Relaxed structures from a DFT study of Ti substituting for Sc at the Σ5 (210)[001] symmetric tilt grain boundary in L12 Al3Sc

They can include metastable forms and reference structures, such as a clean host or a free molecule. Learned potentials proposed many of the starting structures, and made any amorphous part.

A periodic cell (Al81Sc26Ti), relaxed in r2SCAN:
108
Lattice="12.2598 0 0 0 12.2598 0 0 0 12.2598" pbc="T T T"
Ti -0.001 0.002 0
Sc 4.09 0.001 0
Sc 8.172 0.001 0
Al 2.017 2.016 0
Al 6.131 2.042 0
Al 10.244 2.017 0
Sc 0.001 4.088 0
Sc 4.08 4.079 0.001
Sc 8.182 4.079 -0.001
Al 2.042 6.13 0
Al 6.131 6.13 0
Al 10.219 6.13 0
Sc 0.001 8.172 0
Sc 4.08 8.182 0.001
Sc 8.181 8.182 0
Al 2.016 10.246 0
Al 6.131 10.219 0.001
Al 10.245 10.244 0.001
Al 2.016 0 2.015
Al 6.131 0 2.041
Al 10.244 0.001 2.017
Al 0.001 2.016 2.016
Al 4.078 2.041 2.041
Al 8.184 2.042 2.041
Al 2.041 4.079 2.041
Al 6.132 4.089 2.041
Al 10.22 4.079 2.041
Al 0.001 6.13 2.042
Al 4.089 6.131 2.04
Al 8.174 6.13 2.04
Al 2.042 8.183 2.041
Al 6.131 8.173 2.041
Al 10.22 8.182 2.041
Al 0.001 10.245 2.015
Al 4.078 10.219 2.041
Al 8.184 10.22 2.041
Sc 0.002 0 4.09
Sc 4.079 0 4.079
Sc 8.181 0.001 4.08
Al 2.041 2.042 4.078
Al 6.131 2.041 4.089
Al 10.22 2.041 4.078
Sc 0 4.078 4.079
Sc 4.085 4.084 4.083
Sc 8.178 4.085 4.085
Al 2.04 6.13 4.087
Al 6.131 6.13 4.084
Al 10.222 6.131 4.089
Sc 0.001 8.183 4.078
Sc 4.085 8.175 4.084
Sc 8.177 8.177 4.084
Al 2.042 10.219 4.078
Al 6.13 10.22 4.089
Al 10.22 10.22 4.079
Al 2.043 0 6.13
Al 6.13 0.001 6.13
Al 10.219 0.001 6.13
Al 0.001 2.042 6.13
Al 4.09 2.041 6.129
Al 8.172 2.041 6.13
Al 2.041 4.088 6.129
Al 6.131 4.084 6.129
Al 10.22 4.089 6.131
Al 0.001 6.131 6.13
Al 4.085 6.13 6.13
Al 8.177 6.13 6.13
Al 2.041 8.172 6.129
Al 6.131 8.177 6.13
Al 10.221 8.173 6.13
Al 0.002 10.218 6.13
Al 4.089 10.22 6.13
Al 8.171 10.22 6.13
Sc 0.001 0 8.171
Sc 4.079 0.001 8.182
Sc 8.182 0.001 8.181
Al 2.042 2.041 8.182
Al 6.131 2.041 8.171
Al 10.22 2.042 8.182
Sc 0.001 4.078 8.181
Sc 4.084 4.085 8.175
Sc 8.176 4.085 8.177
Al 2.04 6.13 8.171
Al 6.13 6.131 8.176
Al 10.222 6.131 8.172
Sc 0.001 8.182 8.182
Sc 4.084 8.175 8.175
Sc 8.177 8.177 8.176
Al 2.042 10.219 8.182
Al 6.13 10.22 8.171
Al 10.22 10.219 8.182
Al 2.017 0 10.245
Al 6.131 0.001 10.218
Al 10.245 0 10.243
Al 0 2.016 10.244
Al 4.078 2.042 10.219
Al 8.183 2.042 10.219
Al 2.042 4.078 10.219
Al 6.13 4.088 10.219
Al 10.22 4.079 10.219
Al 0.002 6.13 10.218
Al 4.088 6.13 10.22
Al 8.172 6.131 10.22
Al 2.042 8.183 10.219
Al 6.13 8.172 10.219
Al 10.22 8.182 10.219
Al 0.001 10.245 10.245
Al 4.078 10.219 10.219
Al 8.183 10.219 10.219

A periodic cell (Al126Sc41Ti), relaxed in r2SCAN with the first 24 atoms held:
168
Lattice="12.2598 0 0 0 9.1379 0 0 0 26.415" pbc="T T T"
Al 2.043 1.541 0.216
Al 6.13 1.541 0.216
Al 10.217 1.541 0.216
Sc 0 8.482 0.871
Sc 4.087 8.482 0.871
Sc 8.173 8.482 0.871
Al 2.043 4.019 1.262
Al 6.13 4.019 1.262
Al 10.217 4.019 1.262
Al 0 2.273 1.929
Al 4.087 2.273 1.929
Al 8.173 2.273 1.929
Al 0 6.841 24.487
Al 4.087 6.841 24.487
Al 8.173 6.841 24.487
Al 2.043 8.588 25.153
Al 6.13 8.588 25.153
Al 10.217 8.588 25.153
Sc 0 3.913 25.544
Sc 4.087 3.913 25.544
Sc 8.173 3.913 25.544
Al 2.043 6.11 26.199
Al 6.13 6.11 26.199
Al 10.217 6.11 26.199
Al 2.046 6.929 2.253
Al 6.131 6.927 2.256
Al 10.217 6.928 2.253
Al 2.044 0.469 2.86
Al 6.13 0.466 2.861
Al 10.216 0.469 2.86
Sc 0 5.033 2.971
Sc 4.088 5.031 2.973
Sc 8.173 5.031 2.974
Al 0 7.804 3.823
Al 4.088 7.801 3.83
Al 8.172 7.801 3.831
Al 2.042 3.208 3.882
Al 6.128 3.21 3.886
Al 10.215 3.208 3.882
Sc -0.001 1.397 4.745
Sc 4.087 1.398 4.745
Sc 8.171 1.397 4.745
Al 2.045 5.937 4.81
Al 6.13 5.934 4.818
Al 10.214 5.936 4.81
Al 2.044 8.705 5.648
Al 6.129 8.697 5.649
Al 10.215 8.705 5.648
Al -0.001 4.125 5.701
Al 4.089 4.125 5.712
Al 8.168 4.125 5.712
Al 2.042 2.298 6.601
Al 6.13 2.305 6.608
Al 10.216 2.298 6.601
Sc 0 6.87 6.587
Sc 4.081 6.87 6.61
Sc 8.178 6.87 6.611
Al 0 0.478 7.493
Al 4.08 0.478 7.494
Al 8.18 0.478 7.494
Al 2.042 5.043 7.555
Al 6.13 5.037 7.569
Al 10.218 5.042 7.555
Sc 0 3.221 8.449
Al 2.021 7.813 8.391
Al 6.129 7.795 8.395
Al 10.237 7.812 8.39
Sc 4.074 3.199 8.473
Sc 8.185 3.199 8.473
Al 2.02 1.379 9.312
Al 6.131 1.387 9.321
Al 10.241 1.378 9.312
Al 4.06 5.935 9.39
Al 8.198 5.935 9.39
Al -0.001 5.976 9.369
Ti -0.001 8.732 10.097
Sc 4.086 8.695 10.219
Sc 8.172 8.695 10.219
Al 2.027 4.142 10.344
Al 10.23 4.141 10.345
Al 6.128 4.111 10.354
Al 6.127 6.788 10.949
Al 1.978 6.874 10.961
Al 10.277 6.874 10.961
Al 12.258 2.263 11.231
Al 4.06 2.287 11.279
Al 8.196 2.287 11.28
Al 1.964 0.474 11.888
Al 10.294 0.473 11.887
Al 6.129 0.563 11.934
Sc -0.001 5.227 12.341
Sc 4.053 5.229 12.322
Sc 8.206 5.231 12.322
Al 2.019 2.99 12.968
Al 6.125 3.033 12.985
Al 10.233 2.989 12.967
Al 6.13 7.607 13.418
Al 2.062 7.578 13.467
Al 10.199 7.577 13.467
Sc 4.057 0.667 14.046
Sc 8.203 0.665 14.047
Sc -0.001 0.641 14.078
Al 2.04 5.09 14.475
Al 6.13 5.133 14.453
Al 10.22 5.089 14.475
Al -0.001 6.848 15.138
Al 4.087 6.859 15.135
Al 8.172 6.86 15.136
Al 6.131 2.202 15.446
Al 2.039 2.219 15.453
Al 10.221 2.22 15.453
Al 2.048 8.676 16.073
Al 6.133 8.675 16.055
Al 10.217 8.677 16.073
Sc 0 4.11 16.195
Sc 4.095 4.107 16.181
Sc 8.165 4.108 16.183
Al 0 1.341 17.036
Al 4.085 1.337 17.026
Al 8.175 1.338 17.026
Al 2.047 5.935 17.089
Al 6.132 5.935 17.087
Al 10.215 5.936 17.089
Al 2.046 3.206 18.02
Al 6.13 3.204 18.014
Al 10.214 3.206 18.02
Sc 0 7.748 17.951
Sc 4.088 7.747 17.954
Sc 8.171 7.747 17.954
Al 2.043 0.449 18.856
Al 6.13 0.448 18.851
Al 10.216 0.449 18.857
Al -0.001 5.023 18.919
Al 4.087 5.021 18.914
Al 8.171 5.022 18.914
Sc 0 2.281 19.811
Sc 4.088 2.279 19.808
Sc 8.172 2.279 19.809
Al 2.043 6.848 19.811
Al 6.13 6.85 19.811
Al 10.216 6.848 19.811
Al 0 8.677 20.707
Al 4.088 8.676 20.707
Al 8.173 8.676 20.706
Al 2.043 4.112 20.767
Al 6.129 4.112 20.764
Al 10.215 4.112 20.767
Al 2.043 1.353 21.601
Al 6.13 1.353 21.601
Al 10.216 1.353 21.601
Sc -0.001 5.951 21.672
Sc 4.087 5.951 21.671
Sc 8.172 5.951 21.671
Al 2.042 7.766 22.532
Al 6.128 7.766 22.532
Al 10.214 7.766 22.532
Al 0 3.221 22.587
Al 4.086 3.221 22.586
Al 8.173 3.221 22.586
Sc 0 0.453 23.438
Sc 4.087 0.453 23.437
Sc 8.173 0.453 23.437
Al 2.041 5.025 23.554
Al 6.127 5.026 23.554
Al 10.213 5.025 23.553
Al 2.043 2.351 24.161
Al 6.13 2.352 24.161
Al 10.215 2.351 24.161

A periodic cell (Al126Sc41Ti), relaxed in r2SCAN with the first 24 atoms held:
168
Lattice="12.2598 0 0 0 9.1379 0 0 0 26.415" pbc="T T T"
Al 2.043 1.541 0.216
Al 6.13 1.541 0.216
Al 10.217 1.541 0.216
Sc 0 8.482 0.871
Sc 4.087 8.482 0.871
Sc 8.173 8.482 0.871
Al 2.043 4.019 1.262
Al 6.13 4.019 1.262
Al 10.217 4.019 1.262
Al 0 2.273 1.929
Al 4.087 2.273 1.929
Al 8.173 2.273 1.929
Al 0 6.841 24.487
Al 4.087 6.841 24.487
Al 8.173 6.841 24.487
Al 2.043 8.588 25.153
Al 6.13 8.588 25.153
Al 10.217 8.588 25.153
Sc 0 3.913 25.544
Sc 4.087 3.913 25.544
Sc 8.173 3.913 25.544
Al 2.043 6.11 26.199
Al 6.13 6.11 26.199
Al 10.217 6.11 26.199
Al 2.046 6.918 2.26
Al 6.132 6.918 2.261
Al 10.218 6.918 2.26
Al 2.044 0.457 2.866
Al 6.13 0.457 2.868
Al 10.216 0.457 2.866
Sc 0.001 5.021 2.981
Sc 4.087 5.02 2.985
Sc 8.174 5.02 2.984
Al 0 7.788 3.836
Al 4.086 7.789 3.838
Al 8.174 7.788 3.838
Al 2.042 3.192 3.887
Al 6.128 3.193 3.889
Al 10.215 3.192 3.888
Sc -0.001 1.378 4.753
Sc 4.086 1.378 4.756
Sc 8.172 1.378 4.756
Al 2.042 5.92 4.822
Al 6.13 5.919 4.826
Al 10.218 5.92 4.822
Al -0.001 4.1 5.712
Al 4.087 4.102 5.719
Al 8.171 4.102 5.719
Al 2.041 8.677 5.664
Al 6.129 8.678 5.666
Al 10.217 8.677 5.665
Al 2.042 2.273 6.61
Al 6.13 2.273 6.617
Al 10.216 2.273 6.611
Sc -0.001 6.84 6.618
Sc 4.084 6.845 6.621
Sc 8.175 6.845 6.621
Al 0 0.441 7.516
Al 4.087 0.445 7.524
Al 8.173 0.445 7.524
Al 2.043 5.01 7.566
Al 6.13 5.014 7.577
Al 10.217 5.01 7.566
Al 2.036 7.758 8.43
Al 6.129 7.775 8.42
Al 10.222 7.758 8.43
Sc 0 3.17 8.466
Sc 4.081 3.175 8.476
Sc 8.179 3.175 8.476
Al 2.044 1.351 9.33
Al 6.13 1.355 9.336
Al 10.216 1.351 9.33
Al -0.001 5.893 9.39
Al 4.069 5.903 9.397
Al 8.189 5.903 9.397
Al 6.128 4.095 10.348
Sc 4.069 8.656 10.282
Sc 8.188 8.656 10.28
Sc 12.259 8.677 10.27
Al 2.029 4.085 10.357
Al 10.227 4.085 10.357
Al 1.989 6.728 11.009
Al 10.265 6.728 11.008
Al 6.127 6.76 10.958
Al 4.076 2.302 11.292
Al 8.181 2.302 11.291
Al 12.258 2.31 11.276
Al 6.13 0.586 11.943
Al 2.037 0.607 11.951
Al 10.221 0.607 11.951
Ti 12.258 5.014 12.143
Sc 4.085 5.198 12.321
Sc 8.172 5.198 12.321
Al 6.126 3.049 13.002
Al 1.991 3.068 13.008
Al 10.261 3.067 13.007
Al 6.132 7.641 13.407
Al 2.048 7.691 13.429
Al 10.217 7.691 13.429
Sc -0.001 0.734 14.083
Sc 4.098 0.725 14.078
Sc 8.164 0.723 14.08
Al 1.976 5.223 14.369
Al 6.13 5.174 14.443
Al 10.285 5.223 14.369
Al 4.074 6.911 15.101
Al 8.187 6.911 15.101
Al 0 6.952 15.107
Al 2.042 2.239 15.464
Al 10.22 2.24 15.465
Al 6.132 2.256 15.466
Sc 0.001 4.147 16.124
Sc 4.063 4.155 16.122
Sc 8.199 4.155 16.123
Al 2.047 8.726 16.068
Al 6.133 8.716 16.059
Al 10.219 8.726 16.069
Al 0.001 1.381 17.034
Al 4.088 1.385 17.031
Al 8.174 1.385 17.032
Al 2.033 5.977 17.044
Al 10.231 5.978 17.044
Al 6.132 5.967 17.064
Sc 4.084 7.782 17.932
Sc 8.178 7.782 17.932
Al 2.041 3.253 17.998
Al 6.131 3.252 17.997
Al 10.221 3.253 17.998
Sc 0.001 7.79 17.951
Al 2.047 0.485 18.847
Al 6.131 0.484 18.842
Al 10.215 0.485 18.847
Al 0 5.056 18.884
Al 4.083 5.052 18.885
Al 8.177 5.053 18.885
Sc 0 2.312 19.801
Sc 4.088 2.314 19.802
Sc 8.173 2.314 19.802
Al 2.045 6.876 19.794
Al 6.13 6.875 19.792
Al 10.216 6.876 19.794
Al 6.13 4.139 20.748
Al 0.001 8.704 20.703
Al 4.088 8.702 20.697
Al 8.174 8.702 20.697
Al 2.043 4.139 20.751
Al 10.216 4.14 20.751
Al 2.044 1.377 21.596
Al 6.13 1.375 21.594
Al 10.216 1.377 21.595
Sc 0 5.972 21.656
Sc 4.088 5.971 21.657
Sc 8.172 5.971 21.656
Al 2.042 7.782 22.525
Al 6.128 7.782 22.524
Al 10.215 7.782 22.524
Al 0 3.239 22.579
Al 4.087 3.238 22.58
Al 8.173 3.238 22.579
Sc 0 0.466 23.438
Sc 4.087 0.465 23.437
Sc 8.173 0.465 23.437
Al 2.041 5.039 23.547
Al 6.127 5.038 23.546
Al 10.213 5.039 23.547
Al 2.043 2.364 24.157
Al 6.13 2.363 24.158
Al 10.216 2.364 24.157

A slab (Al126Sc41Ti), relaxed in r2SCAN with the first 24 atoms held:
168
Lattice="12.2598 0 0 0 9.1379 0 0 0 38.92" pbc="T T F"
Al 0.001 6.84 17.536
Al 4.088 6.84 17.536
Al 8.174 6.84 17.536
Al 2.044 8.568 18.208
Al 6.131 8.568 18.208
Al 10.217 8.568 18.208
Sc 0.001 3.914 18.576
Sc 4.088 3.914 18.576
Sc 8.174 3.914 18.576
Al 2.044 6.105 19.265
Al 6.131 6.105 19.265
Al 10.217 6.105 19.265
Al 2.044 1.536 19.653
Al 6.131 1.536 19.653
Al 10.217 1.536 19.653
Sc 0.001 8.483 20.342
Sc 4.088 8.483 20.342
Sc 8.174 8.483 20.342
Al 2.044 3.999 20.71
Al 6.131 3.999 20.71
Al 10.217 3.999 20.71
Al 0.001 2.271 21.382
Al 4.088 2.271 21.382
Al 8.174 2.271 21.382
Al 2.038 7.723 6.49
Al 6.125 7.723 6.49
Al 10.211 7.723 6.49
Sc 4.083 0.467 7.271
Sc 8.169 0.468 7.272
Sc 12.256 0.467 7.271
Al 2.037 5.137 7.478
Al 6.124 5.137 7.478
Al 10.211 5.137 7.478
Al 4.082 6.815 8.11
Al 8.169 6.815 8.111
Al 12.255 6.814 8.111
Al 2.041 2.313 8.267
Al 6.128 2.313 8.267
Al 10.214 2.313 8.267
Al 2.04 8.661 9.118
Al 6.127 8.661 9.118
Al 10.213 8.661 9.118
Sc 4.083 4.133 9.237
Sc 8.17 4.133 9.237
Sc 12.256 4.133 9.238
Al 4.083 1.381 10.036
Al 8.17 1.381 10.036
Al 12.257 1.381 10.036
Al 2.039 5.968 10.126
Al 6.126 5.969 10.126
Al 10.213 5.969 10.126
Al 2.041 3.201 11.014
Al 6.127 3.201 11.013
Al 10.214 3.201 11.014
Sc 4.083 7.792 11.017
Sc 8.17 7.792 11.017
Sc 12.256 7.792 11.017
Al 2.041 0.479 11.905
Al 6.127 0.479 11.905
Al 10.214 0.479 11.905
Al 4.083 5.049 11.951
Al 8.17 5.049 11.951
Al 12.257 5.049 11.951
Sc 4.084 2.301 12.838
Sc 8.171 2.301 12.838
Sc 12.257 2.301 12.838
Al 2.041 6.868 12.858
Al 6.128 6.868 12.858
Al 10.214 6.868 12.858
Al 2.042 4.13 13.799
Al 6.128 4.13 13.799
Al 10.214 4.13 13.799
Al 4.084 8.697 13.765
Al 8.17 8.697 13.765
Al 12.257 8.697 13.765
Al 2.041 1.371 14.644
Al 6.127 1.371 14.644
Al 10.213 1.371 14.644
Sc 4.085 5.966 14.72
Sc 8.171 5.966 14.72
Sc 12.258 5.966 14.72
Al -0.001 3.233 15.618
Al 4.086 3.233 15.618
Al 8.172 3.233 15.618
Al 2.041 7.782 15.586
Al 6.127 7.782 15.586
Al 10.214 7.782 15.586
Sc 0 0.468 16.507
Sc 4.087 0.467 16.506
Sc 8.173 0.468 16.506
Al 2.043 5.037 16.596
Al 6.129 5.037 16.596
Al 10.215 5.037 16.596
Al 2.044 2.37 17.192
Al 6.13 2.37 17.192
Al 10.216 2.37 17.192
Al 2.045 6.941 21.726
Al 6.13 6.94 21.728
Al 10.216 6.941 21.726
Al 2.043 0.471 22.321
Al 6.129 0.468 22.323
Al 10.216 0.471 22.321
Sc 0 5.04 22.41
Sc 4.087 5.037 22.413
Sc 8.173 5.037 22.413
Al 2.04 3.213 23.33
Al 6.128 3.215 23.334
Al 10.214 3.213 23.33
Al 0 7.805 23.296
Al 4.088 7.803 23.302
Al 8.171 7.802 23.302
Sc 4.087 1.399 24.199
Sc 8.169 1.399 24.199
Sc 12.258 1.397 24.199
Al 2.042 5.942 24.272
Al 6.128 5.941 24.278
Al 10.213 5.942 24.272
Al 12.257 4.132 25.145
Al 2.043 8.705 25.119
Al 6.128 8.698 25.123
Al 10.213 8.704 25.119
Al 4.087 4.131 25.157
Al 8.168 4.131 25.157
Al 2.041 2.299 26.055
Al 6.128 2.303 26.064
Al 10.215 2.299 26.055
Sc 4.076 6.874 26.088
Sc 8.178 6.874 26.088
Sc 12.258 6.873 26.068
Al 4.079 0.48 26.967
Al 8.175 0.48 26.967
Al 12.257 0.482 26.965
Al 6.128 5.049 27.02
Al 2.041 5.056 27.01
Al 10.215 5.056 27.01
Sc 4.074 3.219 27.908
Sc 8.18 3.218 27.908
Sc 12.257 3.245 27.881
Al 2.014 7.788 27.912
Al 6.127 7.768 27.907
Al 10.24 7.788 27.913
Al 2.013 1.386 28.777
Al 6.127 1.393 28.786
Al 10.241 1.386 28.777
Al 4.07 5.951 28.881
Al 8.185 5.951 28.881
Al 12.257 5.998 28.88
Ti 12.258 8.739 29.568
Sc 4.079 8.692 29.681
Sc 8.176 8.693 29.681
Al 2.025 4.103 29.782
Al 6.127 4.084 29.803
Al 10.229 4.103 29.783
Al 6.128 6.864 30.647
Al 12.255 2.223 30.713
Al 1.978 6.937 30.652
Al 10.277 6.936 30.652
Al 4.062 2.222 30.814
Al 8.19 2.222 30.815
Al 1.943 0.508 31.381
Al 10.308 0.509 31.382
Al 6.125 0.566 31.421
Sc 4.036 5.035 31.633
Sc 8.215 5.035 31.635
Sc 12.256 5.012 31.638
Al 2.006 3.106 32.393
Al 10.242 3.105 32.394
Al 6.124 3.164 32.418

A slab (Al126Sc41Ti), relaxed in r2SCAN with the first 24 atoms held:
168
Lattice="12.2598 0 0 0 9.1379 0 0 0 38.92" pbc="T T F"
Al 0.001 6.84 17.536
Al 4.088 6.84 17.536
Al 8.174 6.84 17.536
Al 2.044 8.568 18.208
Al 6.131 8.568 18.208
Al 10.217 8.568 18.208
Sc 0.001 3.914 18.576
Sc 4.088 3.914 18.576
Sc 8.174 3.914 18.576
Al 2.044 6.105 19.265
Al 6.131 6.105 19.265
Al 10.217 6.105 19.265
Al 2.044 1.536 19.653
Al 6.131 1.536 19.653
Al 10.217 1.536 19.653
Sc 0.001 8.483 20.342
Sc 4.088 8.483 20.342
Sc 8.174 8.483 20.342
Al 2.044 3.999 20.71
Al 6.131 3.999 20.71
Al 10.217 3.999 20.71
Al 0.001 2.271 21.382
Al 4.088 2.271 21.382
Al 8.174 2.271 21.382
Al 2.038 7.719 6.493
Al 6.124 7.719 6.492
Al 10.211 7.719 6.493
Sc 4.082 0.462 7.275
Sc 8.169 0.462 7.275
Sc 12.255 0.462 7.275
Al 2.037 5.132 7.479
Al 6.124 5.131 7.479
Al 10.21 5.131 7.479
Al 4.082 6.81 8.112
Al 8.169 6.81 8.112
Al 12.255 6.81 8.112
Al 2.041 2.309 8.268
Al 6.127 2.309 8.268
Al 10.214 2.309 8.268
Al 2.04 8.657 9.12
Al 6.126 8.657 9.12
Al 10.213 8.657 9.12
Sc 4.083 4.129 9.239
Sc 8.169 4.129 9.239
Sc 12.256 4.129 9.239
Al 4.083 1.378 10.038
Al 8.17 1.378 10.038
Al 12.256 1.378 10.038
Al 2.039 5.965 10.127
Al 6.126 5.965 10.127
Al 10.212 5.965 10.127
Al 2.04 3.199 11.015
Al 6.127 3.199 11.015
Al 10.213 3.199 11.015
Sc 4.083 7.788 11.018
Sc 8.169 7.788 11.018
Sc 12.256 7.788 11.018
Al 2.041 0.477 11.906
Al 6.127 0.477 11.906
Al 10.214 0.477 11.906
Al 4.083 5.046 11.952
Al 8.17 5.046 11.952
Al 12.256 5.046 11.952
Sc 4.084 2.299 12.839
Sc 8.17 2.299 12.839
Sc 12.257 2.299 12.838
Al 2.041 6.866 12.859
Al 6.128 6.866 12.859
Al 10.214 6.866 12.859
Al 2.041 4.129 13.799
Al 6.128 4.129 13.799
Al 10.214 4.129 13.799
Al 4.084 8.696 13.766
Al 8.17 8.696 13.766
Al 12.257 8.696 13.766
Al 2.04 1.37 14.645
Al 6.127 1.37 14.645
Al 10.213 1.37 14.645
Sc 4.084 5.965 14.721
Sc 8.171 5.965 14.721
Sc 12.258 5.965 14.721
Al -0.001 3.232 15.619
Al 4.086 3.232 15.619
Al 8.172 3.232 15.619
Al 2.041 7.781 15.586
Al 6.127 7.781 15.586
Al 10.214 7.781 15.586
Sc 0 0.467 16.506
Sc 4.086 0.467 16.507
Sc 8.173 0.467 16.507
Al 2.042 5.037 16.596
Al 6.129 5.037 16.596
Al 10.216 5.037 16.596
Al 2.043 2.37 17.192
Al 6.13 2.369 17.192
Al 10.217 2.37 17.192
Al 2.046 6.94 21.725
Al 6.13 6.94 21.726
Al 10.214 6.94 21.724
Al 2.044 0.469 22.321
Al 6.129 0.469 22.324
Al 10.214 0.469 22.321
Sc 0 5.039 22.405
Sc 4.088 5.036 22.413
Sc 8.171 5.037 22.413
Al 2.042 3.211 23.328
Al 6.127 3.212 23.334
Al 10.212 3.211 23.328
Al -0.001 7.803 23.295
Al 4.088 7.802 23.301
Al 8.171 7.802 23.301
Sc 4.088 1.394 24.204
Sc 8.168 1.394 24.205
Sc 12.258 1.395 24.194
Al 2.043 5.941 24.269
Al 6.127 5.94 24.276
Al 10.211 5.941 24.268
Al 12.257 4.128 25.135
Al 2.043 8.697 25.121
Al 6.128 8.698 25.129
Al 10.213 8.697 25.121
Al 4.086 4.128 25.154
Al 8.168 4.128 25.154
Al 2.045 2.294 26.052
Al 6.127 2.296 26.072
Al 10.211 2.294 26.051
Sc 4.089 6.873 26.081
Sc 8.165 6.873 26.081
Sc 12.257 6.867 26.072
Al 4.088 0.475 26.985
Al 8.165 0.475 26.985
Al 12.257 0.475 26.956
Al 2.047 5.045 26.988
Al 6.127 5.048 27.021
Al 10.208 5.045 26.987
Sc 4.081 3.221 27.907
Sc 8.172 3.221 27.906
Sc 12.256 3.221 27.863
Al 2.041 7.763 27.906
Al 6.127 7.774 27.927
Al 10.213 7.764 27.906
Al 2.038 1.391 28.787
Al 6.126 1.395 28.816
Al 10.214 1.39 28.787
Al 12.257 5.949 28.83
Al 4.079 5.951 28.882
Al 8.174 5.951 28.881
Al 2.032 4.106 29.738
Al 10.219 4.105 29.737
Sc 4.061 8.685 29.719
Sc 8.192 8.686 29.718
Sc 12.257 8.694 29.675
Al 6.126 4.092 29.799
Al 12.255 2.259 30.697
Al 1.97 6.841 30.691
Al 10.284 6.843 30.695
Al 6.128 6.868 30.663
Al 4.062 2.248 30.844
Al 8.188 2.248 30.844
Ti 12.253 4.948 31.349
Al 2.013 0.591 31.445
Al 10.236 0.589 31.445
Al 6.125 0.572 31.455
Sc 4.067 5.041 31.626
Sc 8.184 5.041 31.626
Al 1.894 3.237 32.353
Al 6.124 3.182 32.42
Al 10.351 3.234 32.353
